Relaxed structures: P-3m1 CaMg2As2(0001) on R-3m GeSb2Te4(0001)

1 cell of CaMg2As2(0001) on 1 of GeSb2Te4(0001), with [2-1-10] along [1-210]; the film is strained by −1.7% and −1.7% in the plane and +1.0% along its normal. The learned potential PET-MAD placed the film on the substrate, for up to three pairs of terminations. DFT then relaxed up to 6 Å on each side of the interface, with the rest of the substrate held and the rest of the film rigid, and the same atoms of each slab alone.

The interface (6 As, 3 Ca, 2 Ge, 6 Mg, 4 Sb and 8 Te atoms), relaxed in r2SCAN+rVV10:
29
Lattice="4.2598 0 0 -2.1299 3.6891 0 0 0 60.48" pbc="T T F"
Te 0.002 2.46 6.859
Sb 2.136 1.232 8.558
Te 0.001 0.002 10.568
Ge 0 2.459 12.225
Te 2.13 1.23 13.914
Sb 0 0 15.922
Te 0 2.459 17.622
Te 2.13 1.23 20.578
Sb 0 0 22.278
Te 0 2.459 24.286
Ge 2.13 1.23 25.975
Te -2.118 3.683 27.661
Sb -0.005 2.461 29.645
Te 2.15 1.218 31.35
Mg 2.125 1.242 34.315
As -0.006 0.013 35.052
Ca -0.006 2.472 36.856
As 2.121 1.244 38.655
Mg 4.251 0.014 39.486
Mg 2.121 1.244 41.388
As -0.009 0.014 42.223
Ca -0.009 2.474 44.022
As 2.121 1.244 45.821
Mg 4.251 0.014 46.657
Mg 2.121 1.244 48.559
As 4.251 0.014 49.394
Ca -0.006 2.478 51.165
As 2.119 1.247 53.013
Mg 4.248 0.018 53.678

The strained slab of P-3m1 CaMg2As2(0001) alone (6 As, 3 Ca and 6 Mg atoms), relaxed in r2SCAN+rVV10:
15
Lattice="4.2598 0 0 -2.1299 3.6891 0 0 0 33.6" pbc="T T F"
Mg 2.117 1.244 7.144
As 4.248 0.013 7.809
Ca -0.012 2.472 9.657
As 2.119 1.244 11.429
Mg 4.249 0.015 12.264
Mg 2.119 1.245 14.166
As 4.249 0.015 15.002
Ca -0.011 2.474 16.8
As 2.119 1.245 18.599
Mg 4.249 0.015 19.435
Mg 2.119 1.245 21.337
As 4.25 0.014 22.173
Ca -0.008 2.478 23.943
As 2.117 1.248 25.791
Mg 4.246 0.019 26.456
